Relaxed surfaces of PbCa20Se18As6Sn6Hg (P-31m)

Miller indices refer to the conventional cell with roughly a = 7.2 Å, c = 30.9 Å. A slab's termination, or an adsorbate's site, needn't be the most stable one. Unless it was free, the lattice is the bulk crystal's, which may come from another functional.

A (0001) slab (12 As, 40 Ca, 2 Hg, 2 Pb, 36 Se and 12 Sn atoms), relaxed in r2SCAN+rVV10:
104
Lattice="7.2041 0 0 0 12.4778 0 0 0 45.9293" pbc="T T F"
Hg 7.187 0 7.193
Sn 2.452 0 9.378
Sn 5.981 2.12 9.408
Sn 2.415 4.181 9.396
Sn 5.977 6.239 9.424
Sn 2.415 8.297 9.396
Sn 5.981 10.358 9.408
As 4.86 0 10.825
As 1.205 2.073 10.779
As 1.186 6.239 10.834
As 1.205 10.405 10.779
As 4.776 4.19 10.879
As 4.776 8.288 10.879
Ca 0.02 0 12.643
Ca 3.605 2.079 12.642
Ca 7.201 4.159 12.648
Ca 7.201 8.319 12.648
Ca 3.605 10.399 12.642
Ca 3.582 6.239 12.682
Se 2.407 0 14.349
Se 6.008 2.075 14.35
Se 2.393 4.149 14.363
Se 6.004 6.239 14.365
Se 2.393 8.329 14.363
Se 6.008 10.403 14.35
Ca 4.801 0 16.064
Ca 1.202 2.081 16.069
Ca 4.806 4.152 16.067
Ca 1.192 6.239 16.071
Ca 4.806 8.325 16.067
Ca 1.202 10.396 16.069
Se 0 0 17.779
Se 3.603 2.078 17.778
Se 7.203 4.157 17.781
Se 3.602 6.239 17.777
Se 7.203 8.321 17.781
Se 3.603 10.4 17.778
Ca 2.385 0 19.49
Ca 6.012 2.065 19.491
Ca 2.41 4.174 19.489
Ca 5.985 6.239 19.49
Ca 2.41 8.304 19.489
Ca 6.012 10.413 19.491
Se 4.747 0 21.197
Se 1.229 2.128 21.196
Se 4.83 4.111 21.197
Se 1.145 6.239 21.195
Se 4.83 8.367 21.197
Se 1.229 10.35 21.196
Pb 0.001 0 22.965
Ca 3.602 2.08 22.965
Ca 0 4.159 22.964
Pb 3.601 6.239 22.964
Ca 0 8.319 22.964
Ca 3.602 10.398 22.965
Se 2.457 0 24.734
Se 5.976 2.128 24.733
Se 2.373 4.111 24.733
Se 6.059 6.239 24.732
Se 2.373 8.367 24.733
Se 5.976 10.35 24.733
Ca 4.821 0 26.44
Ca 1.192 2.065 26.44
Ca 4.795 4.174 26.438
Ca 1.217 6.239 26.439
Ca 4.795 8.303 26.438
Ca 1.192 10.413 26.44
Se 3.603 2.082 28.148
Se 3.603 10.396 28.148
Se 0 0 28.153
Se 7.203 4.161 28.151
Se 3.602 6.239 28.151
Se 7.203 8.316 28.151
Ca 2.41 0 29.858
Ca 6 2.087 29.863
Ca 2.4 4.158 29.86
Ca 6.005 6.239 29.865
Ca 2.4 8.32 29.86
Ca 6 10.391 29.863
Se 4.802 0 31.565
Se 1.209 2.09 31.566
Se 4.798 4.164 31.579
Se 1.195 6.239 31.581
Se 4.798 8.314 31.579
Se 1.209 10.388 31.566
Ca 0.02 0 33.247
Ca 3.606 2.08 33.281
Ca 7.201 4.16 33.288
Ca 3.582 6.239 33.287
Ca 7.201 8.317 33.288
Ca 3.606 10.398 33.281
As 2.416 0 35.095
As 6.03 2.049 35.05
As 5.946 6.239 35.104
As 6.03 10.429 35.05
As 2.397 4.166 35.151
As 2.397 8.312 35.151
Sn 4.83 0 36.506
Sn 1.187 2.058 36.533
Sn 4.826 4.119 36.522
Sn 4.826 8.359 36.522
Sn 1.187 10.419 36.533
Sn 1.15 6.239 36.551
Hg 3.619 6.239 38.736

A (2-1-16) slab (24 As, 80 Ca, 4 Hg, 4 Pb, 72 Se and 24 Sn atoms), relaxed in r2SCAN+rVV10 with the first 104 atoms held:
208
Lattice="12.4778 0 0 0 37.7157 0 0 0 24.1166" pbc="T T F"
Sn 2.1 6.291 10.491
Sn 6.239 6.312 10.462
Sn 10.377 6.291 10.491
As 0 12.614 10.546
As 4.19 12.645 10.502
As 8.288 12.645 10.502
Ca 6.239 23.182 10.545
Se 0 25.29 10.508
Se 0 0.176 10.59
Se 4.155 0.172 10.596
Se 8.323 0.172 10.596
Ca 6.239 2.243 10.576
Ca 2.08 2.265 10.592
Ca 10.398 2.265 10.592
As 0 4.461 10.619
Hg 0 8.537 10.582
Ca 2.08 14.809 10.573
Ca 6.239 14.832 10.588
Ca 10.398 14.809 10.573
Se 0 16.899 10.575
Se 4.155 16.903 10.568
Se 8.323 16.903 10.568
Ca 2.084 18.991 10.569
Ca 6.239 18.995 10.563
Ca 10.394 18.991 10.569
Se 0 21.081 10.562
Se 4.159 21.083 10.564
Se 8.319 21.083 10.564
Ca 2.065 23.167 10.566
Ca 10.413 23.167 10.566
Se 4.111 25.242 10.576
Se 8.367 25.242 10.576
Ca 2.08 27.395 10.582
Pb 6.239 27.395 10.582
Ca 10.398 27.395 10.582
Se 4.111 29.548 10.589
Se 8.367 29.548 10.589
Ca 2.065 31.624 10.598
Ca 6.239 31.609 10.619
Ca 10.413 31.624 10.598
Se 0 33.71 10.602
Se 4.159 33.708 10.601
Se 8.319 33.708 10.601
Ca 2.084 35.8 10.596
Ca 6.239 35.796 10.602
Ca 10.394 35.8 10.596
As 4.19 4.43 10.662
As 8.288 4.43 10.662
Sn 2.1 10.784 10.673
Sn 6.239 10.763 10.703
Sn 10.377 10.784 10.673
Se 0 29.501 10.657
Sn 0 4.248 13.414
Sn 4.139 4.227 13.443
Sn 8.339 4.227 13.443
Ca 0 0.179 13.528
Ca 4.159 0.201 13.544
Ca 8.319 0.201 13.544
Hg 6.239 6.473 13.534
As 2.049 10.581 13.454
As 6.239 10.55 13.498
As 10.429 10.581 13.454
Ca 4.159 12.745 13.525
Ca 8.319 12.745 13.525
Ca 0 12.768 13.54
Se 2.084 14.839 13.52
Se 6.239 14.834 13.527
Se 10.393 14.839 13.52
Ca 0 16.931 13.515
Ca 4.155 16.926 13.521
Ca 8.323 16.926 13.521
Se 2.08 19.019 13.516
Se 6.239 19.017 13.514
Se 10.398 19.019 13.516
Ca 0 21.118 13.497
Ca 4.174 21.103 13.518
Ca 8.304 21.103 13.518
Se 2.128 23.178 13.528
Se 6.239 23.226 13.46
Se 10.35 23.178 13.528
Pb 0 25.331 13.534
Ca 4.159 25.331 13.534
Ca 8.319 25.331 13.534
Se 2.128 27.484 13.541
Se 10.35 27.484 13.541
Ca 4.155 33.736 13.548
Ca 8.323 33.736 13.548
Se 2.084 35.823 13.548
Se 6.239 35.828 13.542
Se 10.393 35.823 13.548
As 2.049 2.366 13.614
As 6.239 2.397 13.571
As 10.429 2.366 13.614
Sn 4.139 8.72 13.625
Sn 8.339 8.72 13.625
Se 6.239 27.436 13.609
Ca 0 29.545 13.571
Ca 4.174 29.559 13.55
Ca 8.304 29.559 13.55
Se 2.08 31.644 13.553
Se 6.239 31.646 13.554
Se 10.398 31.644 13.553
Ca 0 33.732 13.554
Sn 0 8.699 13.655
Hg 6.239 10.568 7.388
Se 6.239 27.401 7.492
Se 2.073 2.265 7.595
Se 6.239 2.261 7.574
Se 10.405 2.265 7.595
As 2.086 14.772 7.597
As 6.239 14.842 7.603
As 10.392 14.772 7.597
Se 2.071 19.015 7.576
Se 6.239 19.029 7.572
Se 10.407 19.015 7.576
Se 2.08 23.191 7.561
Se 6.239 23.19 7.575
Se 10.398 23.191 7.561
Ca 0 25.291 7.649
Se 2.139 27.352 7.615
Se 10.339 27.352 7.615
Se 6.239 31.606 7.616
Se 2.129 31.667 7.625
Se 10.349 31.667 7.625
Se 2.081 35.802 7.595
Se 6.239 35.815 7.598
Se 10.397 35.802 7.595
Ca 0 0.147 7.714
Ca 4.152 0.152 7.717
Ca 8.326 0.152 7.717
Ca 0 4.313 7.714
As 2.121 6.529 7.717
As 10.357 6.529 7.717
Sn 0 8.263 7.711
Sn 0 12.995 7.709
Sn 4.205 13.08 7.711
Sn 8.273 13.08 7.711
Ca 0 16.92 7.687
Ca 4.151 16.948 7.687
Ca 8.327 16.948 7.687
Ca 0 21.103 7.673
Ca 4.152 21.097 7.681
Ca 8.325 21.097 7.681
Ca 4.174 25.27 7.693
Ca 8.304 25.27 7.693
Pb 0 29.5 7.699
Ca 4.161 29.51 7.707
Ca 8.317 29.51 7.707
Ca 0 33.701 7.716
Ca 4.183 33.716 7.726
Ca 8.294 33.716 7.726
Ca 4.156 4.28 7.756
Ca 8.321 4.28 7.756
As 6.239 6.548 7.76
Sn 4.19 8.308 8.355
Sn 8.288 8.308 8.355
Sn 2.049 6.703 15.762
Sn 10.429 6.703 15.762
Sn 2.034 1.931 16.405
Sn 10.444 1.931 16.405
Sn 6.239 2.016 16.407
Sn 6.239 6.748 16.405
As 0 8.463 16.356
As 4.118 8.482 16.399
As 8.36 8.482 16.399
Ca 2.083 10.73 16.36
Ca 6.239 10.697 16.402
Ca 10.395 10.73 16.36
Ca 2.087 14.859 16.4
Ca 6.239 14.864 16.402
Ca 10.39 14.859 16.4
Ca 2.055 19.01 16.39
Ca 6.239 19.025 16.4
Ca 10.422 19.01 16.39
Ca 2.078 23.217 16.409
Pb 6.239 23.226 16.417
Ca 10.4 23.217 16.409
Ca 2.065 27.457 16.423
Ca 10.413 27.457 16.423
Ca 2.087 31.629 16.435
Ca 6.239 31.623 16.443
Ca 10.391 31.629 16.435
Ca 2.088 35.779 16.43
Ca 6.239 35.807 16.429
Ca 10.39 35.779 16.43
As 0 0.168 16.513
As 4.153 0.239 16.52
As 8.325 0.239 16.52
Se 4.166 12.746 16.522
Se 8.312 12.746 16.522
Se 0 12.75 16.543
Se 0 16.912 16.519
Se 4.158 16.924 16.522
Se 8.32 16.924 16.522
Se 0 21.121 16.501
Se 4.11 21.06 16.492
Se 8.368 21.06 16.492
Se 4.1 25.375 16.502
Se 8.378 25.375 16.502
Ca 6.239 27.435 16.468
Se 0 29.536 16.542
Se 0 33.698 16.544
Se 4.168 33.712 16.54
Se 8.31 33.712 16.54
Se 0 25.326 16.625
Se 4.159 29.536 16.556
Se 8.319 29.536 16.556
Hg 0 4.442 16.729

A (0001) slab (6 As, 20 Ca, 1 Hg, 1 Pb, 18 Se and 6 Sn atoms), relaxed in r2SCAN+rVV10 with the first 36 atoms held:
52
Lattice="7.2041 0 0 -3.602 6.2389 0 0 0 44.0365" pbc="T T F"
Ca 3.602 2.08 12.645
Ca 0 4.159 12.645
Ca 0 0 12.672
Se 2.407 0 14.358
Se -1.203 2.084 14.358
Se 2.399 4.155 14.358
Ca 4.798 0 16.069
Ca 1.203 2.084 16.069
Ca -2.399 4.155 16.069
Se 0 0 17.778
Se 3.602 2.08 17.781
Se 0 4.159 17.781
Ca 2.384 0 19.49
Ca -1.192 2.065 19.49
Ca 2.41 4.174 19.49
Se 4.747 0 21.197
Se 1.228 2.128 21.197
Se -2.374 4.111 21.197
Pb 0 0 22.965
Ca 3.602 2.08 22.965
Ca 0 4.159 22.965
Se 2.457 0 24.733
Se -1.228 2.128 24.733
Se 2.374 4.111 24.733
Ca 4.82 0 26.439
Ca 1.192 2.065 26.439
Ca -2.41 4.174 26.439
Se 3.602 2.08 28.149
Se 0 4.159 28.149
Se 0 0 28.151
Ca 2.406 0 29.86
Ca -1.203 2.084 29.86
Ca 2.399 4.155 29.86
Se 4.797 0 31.571
Se 1.203 2.084 31.571
Se -2.399 4.155 31.571
Hg 0 0 7.121
Sn 2.428 0 9.407
Sn -1.214 2.102 9.407
Sn 2.388 4.137 9.407
As 4.842 0 10.831
As 1.181 2.046 10.831
As -2.421 4.193 10.831
Ca 0 0 33.274
Ca 3.602 2.08 33.277
Ca 0 4.159 33.277
As 2.401 0 35.096
As -1.2 2.079 35.096
As 2.402 4.16 35.096
Sn 4.803 0 36.53
Sn 1.201 2.08 36.53
Sn -2.401 4.159 36.53

A (2-1-13) slab (18 As, 60 Ca, 3 Hg, 3 Pb, 54 Se and 18 Sn atoms), relaxed in r2SCAN+rVV10 with the first 79 atoms held:
156
Lattice="12.4778 0 0 6.2389 32.7438 0 0 0 27.6487" pbc="T T F"
Se 10.393 19.073 11.548
Se 14.562 19.073 11.548
Se 8.367 30.063 11.548
Se 16.589 30.063 11.548
As 4.19 8.279 11.612
As 8.288 8.279 11.612
As 12.478 8.296 11.562
Se 6.239 19.07 11.556
Se 12.478 30.036 11.627
Ca 6.239 6.15 12.121
Ca 2.08 6.176 12.13
Ca 10.398 6.176 12.13
Ca 4.159 17.058 12.119
Ca 8.319 17.058 12.119
Ca 12.478 17.084 12.128
Pb 6.239 27.989 12.124
Ca 10.398 27.989 12.124
Ca 14.557 27.989 12.124
As 10.429 14.955 12.637
As 14.527 14.955 12.637
Se 12.478 25.942 12.622
Se 4.155 4.161 12.7
Se 8.323 4.161 12.7
Se 12.478 4.164 12.693
As 6.239 14.938 12.687
Se 8.367 25.914 12.7
Se 16.589 25.914 12.7
Ca 6.239 23.922 13.228
Ca 6.239 2.149 13.271
Ca 2.084 2.151 13.264
Ca 10.394 2.151 13.264
Sn 4.139 13.21 13.304
Sn 8.339 13.21 13.304
Sn 12.478 13.198 13.338
Ca 10.413 23.914 13.253
Ca 14.543 23.914 13.253
Se 4.159 0.139 13.835
Se 8.319 0.139 13.835
Se 12.478 0.141 13.836
Hg 6.239 11.023 13.824
Se 8.319 21.906 13.814
Se 12.478 21.904 13.813
Se 16.637 21.906 13.814
Sn 4.139 8.836 14.344
Sn 8.339 8.836 14.344
Sn 12.478 8.847 14.31
Ca 6.239 19.896 14.378
Ca 10.394 19.894 14.384
Ca 14.562 19.894 14.384
Ca 8.304 30.875 14.396
Ca 12.478 30.867 14.42
Ca 16.652 30.875 14.396
Se 4.155 17.884 14.948
Se 8.323 17.884 14.948
Se 10.35 28.875 14.948
Se 14.606 28.875 14.948
As 2.049 7.09 15.012
As 6.239 7.108 14.962
As 10.429 7.09 15.012
Se 12.478 17.881 14.956
Se 6.239 28.847 15.027
Ca 4.159 4.987 15.53
Ca 8.319 4.987 15.53
Ca 12.478 4.961 15.521
Ca 6.239 15.895 15.528
Ca 10.398 15.869 15.519
Ca 14.557 15.869 15.519
Ca 8.319 26.8 15.524
Pb 12.478 26.8 15.524
Ca 16.637 26.8 15.524
As 4.19 13.766 16.037
As 8.288 13.766 16.037
Se 6.239 24.753 16.022
Se 2.084 2.972 16.101
Se 6.239 2.975 16.093
Se 10.393 2.972 16.101
As 12.478 13.749 16.087
Se 10.35 24.726 16.101
Se 14.606 24.726 16.101
Sn 12.478 11.2 7.802
As 6.239 9.311 8.04
Se 6.239 30.86 8.127
As 2.082 9.448 8.234
As 10.396 9.448 8.234
Sn 4.231 11.107 8.464
Sn 8.247 11.107 8.464
Ca 4.158 7.291 8.846
Ca 8.319 7.291 8.846
Ca 12.478 7.327 8.824
Ca 8.074 28.987 8.892
Pb 12.478 29.012 8.933
Ca 16.882 28.987 8.892
Se 6.239 26.831 9.068
Se 2.072 5.336 9.231
Se 6.239 5.302 9.216
Se 10.405 5.336 9.231
Se 10.42 27.173 9.219
Se 14.536 27.173 9.219
Ca 4.155 3.376 9.94
Ca 8.323 3.376 9.94
Ca 12.478 3.363 9.937
Ca 12.478 25.049 9.904
Ca 8.295 24.996 9.987
Ca 16.661 24.996 9.987
Se 6.239 1.294 10.344
Se 10.414 23.078 10.324
Se 14.542 23.078 10.324
Se 2.105 1.368 10.374
Se 10.373 1.368 10.374
Se 6.239 23.024 10.358
Hg 12.478 12.217 10.536
Ca 6.239 32.098 10.754
Sn 6.239 9.99 10.927
Sn 2.134 9.992 10.983
Sn 10.344 9.992 10.983
Ca 4.158 21.064 11.088
Ca 8.32 21.064 11.088
Ca 12.478 21.073 11.074
Ca 10.362 32.228 11.104
Ca 14.593 32.228 11.104
Ca 4.148 0.953 16.619
Ca 8.33 0.953 16.619
Ca 12.478 0.974 16.583
Ca 8.278 22.772 16.603
Ca 12.478 22.767 16.595
Ca 16.678 22.772 16.603
Sn 6.239 12.066 16.717
Sn 10.343 12.059 16.677
Sn 14.613 12.059 16.677
Hg 12.478 9.842 17.124
Se 6.239 20.743 17.249
Se 10.396 20.757 17.247
Se 14.56 20.757 17.247
Se 8.269 31.82 17.23
Se 16.686 31.82 17.23
Se 12.478 31.639 17.286
Ca 4.154 18.754 17.694
Ca 8.324 18.754 17.694
Ca 12.478 18.759 17.696
Ca 10.154 29.827 17.681
Ca 14.802 29.827 17.681
Ca 6.239 29.453 17.88
Se 8.482 27.795 18.242
Se 16.473 27.795 18.242
Se 10.407 16.747 18.397
Se 14.548 16.747 18.397
Se 6.239 16.775 18.41
Ca 4.16 14.81 18.797
Ca 8.318 14.81 18.797
Ca 12.478 14.775 18.822
Sn 4.219 10.974 19.204
Sn 8.259 10.974 19.204
As 10.398 12.637 19.421
As 14.557 12.637 19.421
As 6.239 12.764 19.587
Sn 12.478 10.885 19.858

A (2-1-12) slab (18 As, 60 Ca, 3 Hg, 3 Pb, 54 Se and 18 Sn atoms), relaxed in r2SCAN+rVV10 with the first 64 atoms held:
156
Lattice="12.4778 0 0 0 31.7378 0 0 0 27.6194" pbc="T T F"
Ca 6.239 25.36 11.835
As 0 9.646 11.852
As 4.19 9.633 11.904
As 8.288 9.633 11.904
Ca 2.065 25.354 11.86
Ca 10.413 25.354 11.86
As 2.049 16.381 12.207
As 10.429 16.381 12.207
Ca 0 0.654 12.276
Ca 4.174 0.66 12.251
Ca 8.304 0.66 12.251
As 6.239 16.369 12.259
Ca 2.08 7.598 12.644
Ca 6.239 7.571 12.638
Ca 10.398 7.598 12.644
Se 0 23.416 12.632
Se 4.159 23.418 12.633
Se 8.319 23.418 12.633
Se 2.128 30.468 13.015
Se 10.35 30.468 13.015
Sn 0 14.709 13.093
Sn 4.139 14.717 13.058
Sn 8.339 14.717 13.058
Se 6.239 30.449 13.096
Se 0 5.658 13.419
Se 4.155 5.656 13.427
Se 8.323 5.656 13.427
Ca 2.084 21.478 13.416
Ca 6.239 21.48 13.409
Ca 10.394 21.478 13.416
Hg 6.239 12.598 13.81
Pb 0 28.467 13.81
Ca 4.159 28.467 13.81
Ca 8.319 28.467 13.81
Ca 2.084 3.718 14.203
Ca 6.239 3.717 14.21
Ca 10.394 3.718 14.203
Se 0 19.539 14.2
Se 4.155 19.541 14.192
Se 8.323 19.541 14.192
Sn 0 10.488 14.526
Se 6.239 26.485 14.524
Sn 4.139 10.48 14.561
Sn 8.339 10.48 14.561
Se 2.128 26.467 14.605
Se 10.35 26.467 14.605
Se 0 1.781 14.987
Se 4.159 1.778 14.986
Se 8.319 1.778 14.986
Ca 2.08 17.599 14.975
Ca 6.239 17.626 14.981
Ca 10.398 17.599 14.975
Ca 0 24.543 15.343
As 2.049 8.816 15.412
As 6.239 8.828 15.36
As 10.429 8.816 15.412
Ca 4.174 24.537 15.368
Ca 8.304 24.537 15.368
As 4.19 15.563 15.715
As 8.288 15.563 15.715
As 0 15.551 15.767
Ca 2.065 31.58 15.759
Ca 6.239 31.574 15.784
Ca 10.413 31.58 15.759
Se 2.261 27.902 7.614
Se 10.217 27.902 7.614
Sn 0 12.091 7.794
As 6.239 10.24 8.261
Ca 0 26.268 8.252
As 2.08 10.396 8.419
As 10.398 10.396 8.419
Ca 3.937 25.962 8.44
Ca 8.541 25.962 8.44
Sn 4.227 12.069 8.457
Sn 8.251 12.069 8.457
Se 6.239 24.285 9.075
Ca 0 8.333 9.243
Se 2.031 24.093 9.16
Se 10.447 24.093 9.16
Ca 4.156 8.306 9.27
Ca 8.321 8.306 9.27
Se 0 31.238 9.703
Se 2.068 6.416 9.877
Se 6.239 6.383 9.867
Se 10.409 6.416 9.877
Ca 0 22.219 10.015
Ca 4.144 22.252 9.988
Ca 8.334 22.252 9.988
Ca 1.844 29.244 10.043
Ca 10.634 29.244 10.043
Hg 0 13.42 10.402
Pb 6.239 29.179 10.468
Se 2.1 20.29 10.662
Se 6.239 20.337 10.653
Se 10.377 20.29 10.662
Ca 0 4.467 10.774
Ca 4.149 4.522 10.78
Ca 8.329 4.522 10.78
Sn 6.239 11.254 11.045
Sn 2.136 11.262 11.085
Sn 10.342 11.262 11.085
Se 0 27.222 11.057
Se 4.217 27.403 11.075
Se 8.26 27.403 11.075
Se 6.239 2.495 11.4
Se 2.139 2.6 11.5
Se 10.339 2.6 11.5
Ca 0 18.415 11.539
Ca 4.175 18.376 11.544
Ca 8.303 18.376 11.544
Ca 0 6.781 16.081
Ca 4.175 6.821 16.075
Ca 8.303 6.821 16.075
Se 2.139 22.597 16.12
Se 10.339 22.597 16.12
Se 6.239 22.702 16.22
Sn 2.136 13.935 16.534
Sn 10.342 13.935 16.534
Se 4.217 29.532 16.545
Se 8.26 29.532 16.545
Sn 6.239 13.943 16.574
Se 0 29.713 16.562
Ca 0 20.73 16.845
Ca 4.149 20.675 16.84
Ca 8.329 20.675 16.84
Se 2.1 4.907 16.957
Se 6.239 4.86 16.966
Se 10.377 4.907 16.957
Hg 0 11.777 17.217
Pb 6.239 27.756 17.151
Ca 4.144 2.945 17.632
Ca 8.334 2.945 17.632
Ca 0 2.978 17.604
Ca 1.844 27.691 17.577
Ca 10.634 27.691 17.577
Se 2.068 18.781 17.742
Se 10.409 18.781 17.742
Se 6.239 18.813 17.752
Se 0 25.697 17.916
Ca 4.156 16.891 18.35
Ca 8.321 16.891 18.35
Ca 0 16.864 18.377
Se 6.239 0.912 18.545
Se 2.031 1.104 18.459
Se 10.447 1.104 18.459
Sn 4.227 13.127 19.163
Sn 8.251 13.127 19.163
As 2.08 14.801 19.2
As 10.398 14.801 19.2
Ca 3.937 30.973 19.179
Ca 8.541 30.973 19.179
As 6.239 14.957 19.358
Ca 0 30.666 19.368
Sn 0 13.106 19.826
Se 2.261 29.033 20.006
Se 10.217 29.033 20.006

A (10-11) slab (24 As, 80 Ca, 4 Hg, 4 Pb, 72 Se and 24 Sn atoms), relaxed in r2SCAN+rVV10 with the first 74 atoms held:
208
Lattice="14.4082 0 0 3.602 31.5327 0 0 0 27.2579" pbc="T T F"
Ca 7.204 8.47 11.594
Ca 14.408 8.47 11.594
Ca 3.602 18.975 11.592
Ca 10.806 18.975 11.592
Ca 7.204 29.475 11.59
Ca 14.408 29.475 11.59
As 2.419 10.255 11.923
As 9.623 10.255 11.923
Se 6.009 20.627 11.926
Se 13.213 20.627 11.926
Se 9.578 31.218 11.893
Se 16.782 31.218 11.893
Ca 1.192 1.345 12.292
Ca 8.396 1.345 12.292
Sn 4.815 11.644 12.256
Sn 12.019 11.644 12.256
Ca 8.4 22.304 12.265
Ca 15.604 22.304 12.265
Se 3.602 3.024 12.616
Se 10.806 3.024 12.616
Se 3.602 23.98 12.603
Se 10.806 23.98 12.603
Ca 5.986 25.658 12.942
Ca 13.19 25.658 12.942
Ca 6.001 4.703 12.951
Ca 13.205 4.703 12.951
Sn 2.389 15.355 13.005
Sn 9.593 15.355 13.005
As 4.785 16.764 13.237
As 11.989 16.764 13.237
Se 1.203 6.38 13.289
Se 8.408 6.38 13.289
Se 8.349 27.331 13.279
Se 15.553 27.331 13.279
Ca 3.602 8.059 13.632
Ca 10.806 8.059 13.632
Ca 7.204 18.536 13.626
Ca 14.408 18.536 13.626
Pb 3.602 29.064 13.629
Pb 10.806 29.064 13.629
As 6.021 9.831 14.021
As 13.225 9.831 14.021
Se 2.399 20.215 13.969
Se 9.603 20.215 13.969
Se 6.059 30.797 13.979
Se 13.263 30.797 13.979
Ca 4.82 0.937 14.316
Ca 12.024 0.937 14.316
Sn 8.417 11.24 14.253
Sn 15.621 11.24 14.253
Ca 4.805 21.892 14.307
Ca 12.009 21.892 14.307
Se 7.204 23.571 14.642
Se 14.408 23.571 14.642
Se 7.204 2.615 14.655
Se 14.408 2.615 14.655
Ca 2.406 4.291 14.993
Ca 9.61 4.291 14.993
Sn 5.991 14.951 15.002
Sn 13.196 14.951 15.002
Ca 9.614 25.25 14.966
Ca 16.818 25.25 14.966
Se 4.797 5.968 15.332
Se 12.001 5.968 15.332
As 8.387 16.34 15.335
As 15.591 16.34 15.335
Se 4.83 26.91 15.365
Se 12.035 26.91 15.365
Ca 7.204 7.62 15.665
Ca 14.408 7.62 15.665
Ca 3.602 18.125 15.664
Ca 10.806 18.125 15.664
Ca 7.204 28.652 15.667
Ca 14.408 28.652 15.667
Pb 7.501 30.475 7.609
Se 6.164 0.461 7.843
Se 13.533 0.632 7.782
Ca 14.601 9.674 7.772
As 9.462 11.089 7.828
Sn 11.944 11.751 7.781
Ca 4.025 19.785 7.778
Se 6.22 21.412 7.828
Se 13.585 21.579 7.764
As 2.455 11.228 7.933
Sn 4.874 12.294 8.124
Ca 8.601 23.015 8.342
Ca 1.321 2.15 8.354
Ca 8.587 2.073 8.39
Ca 15.741 23.158 8.366
Se 3.64 3.896 8.492
Se 10.792 3.881 8.485
Se 3.681 24.825 8.476
Se 10.808 24.858 8.479
Sn 9.711 16.525 8.854
Sn 2.367 16.772 8.867
Ca 5.98 5.499 9.047
Se 1.017 7.276 9.042
Ca 5.947 26.41 8.995
Ca 13.204 26.429 9.005
Ca 13.097 5.414 9.06
Se 8.34 28.251 9.09
Se 8.248 7.176 9.222
As 4.895 17.554 9.229
As 12.057 17.554 9.227
Se 15.462 28.145 9.203
Ca 17.663 29.994 9.436
Hg 10.85 13.934 9.492
Ca 14.244 19.483 9.45
Ca 10.488 8.894 9.558
Ca 3.512 9.029 9.593
Ca 7.28 19.416 9.625
Ca 10.78 29.998 9.637
Hg 3.429 14.252 9.763
Se 2.483 20.987 9.821
Se 2.456 0.002 9.861
Se 9.578 0.033 9.946
Se 9.629 21.016 9.94
Ca 12.025 1.705 9.988
As 13.139 10.649 10.012
As 5.986 10.712 9.974
Ca 12.076 22.669 9.964
Ca 4.806 1.809 10.139
Sn 8.451 11.963 10.119
Ca 4.858 22.759 10.127
Sn 15.614 12.067 10.21
Se 7.204 3.422 10.531
Se 7.246 24.424 10.509
Se 14.437 3.459 10.575
Se 14.431 24.406 10.573
Ca 2.402 5.149 10.793
Ca 9.584 5.132 10.827
Ca 9.661 26.055 10.832
Ca 16.799 26.154 10.783
Sn 13.109 15.786 10.897
Sn 5.992 15.808 10.953
Se 4.805 27.842 11.098
Se 4.735 6.86 11.206
Se 11.974 6.859 11.205
Se 11.977 27.789 11.159
As 8.406 17.094 11.263
As 15.6 17.109 11.266
As 2.411 9.486 15.989
As 9.604 9.502 15.996
Se 6.039 19.736 16.051
Se 13.274 19.734 16.054
Se 16.835 30.338 16.097
Se 9.602 30.286 16.162
Sn 12.018 10.789 16.303
Ca 1.156 0.503 16.435
Sn 4.899 10.811 16.36
Ca 8.436 21.445 16.45
Ca 15.595 21.475 16.439
Ca 8.407 0.469 16.467
Se 3.562 2.148 16.697
Se 10.778 2.21 16.739
Se 3.585 23.145 16.729
Se 10.798 23.166 16.679
Sn 2.395 14.527 17.046
Ca 13.144 3.832 17.147
Sn 9.558 14.63 17.137
Ca 6.001 24.791 17.113
As 4.874 15.946 17.246
Ca 5.949 3.936 17.277
Se 8.383 5.593 17.327
As 12.021 15.881 17.282
Ca 13.181 24.887 17.281
Se 15.64 26.556 17.307
Se 1.119 5.602 17.429
Se 8.343 26.594 17.403
Hg 14.574 12.345 17.509
Ca 10.739 7.179 17.632
Ca 3.629 28.132 17.624
Ca 14.494 17.568 17.665
Ca 7.536 17.702 17.706
Ca 3.763 7.113 17.809
Hg 7.159 12.659 17.764
Ca 11.14 28.131 17.814
As 5.95 9.041 18.028
As 13.118 9.048 18.027
Se 9.778 19.43 18.049
Se 13.334 29.971 18.039
Se 2.575 19.304 18.21
Ca 4.887 21.137 18.202
Ca 12.053 21.135 18.205
Se 6.081 29.886 18.174
Ca 11.968 0.134 18.255
Ca 4.91 0.228 18.264
Sn 1.239 9.825 18.388
Sn 8.297 10.069 18.404
Se 14.342 1.725 18.765
Se 7.197 1.782 18.789
Se 7.155 22.727 18.77
Se 14.43 22.688 18.773
Ca 2.25 3.437 18.894
Ca 9.43 3.585 18.908
Ca 9.499 24.442 18.902
Ca 16.616 24.522 18.875
Sn 13.128 14.306 19.139
As 15.552 15.362 19.323
Se 11.807 5.192 19.44
As 8.552 15.504 19.431
Se 4.633 26.132 19.41
Se 4.415 5.004 19.481
Ca 13.998 6.823 19.477
Sn 6.068 14.844 19.475
Ca 3.406 16.913 19.485
Se 11.685 25.973 19.484
Pb 6.904 27.652 19.651
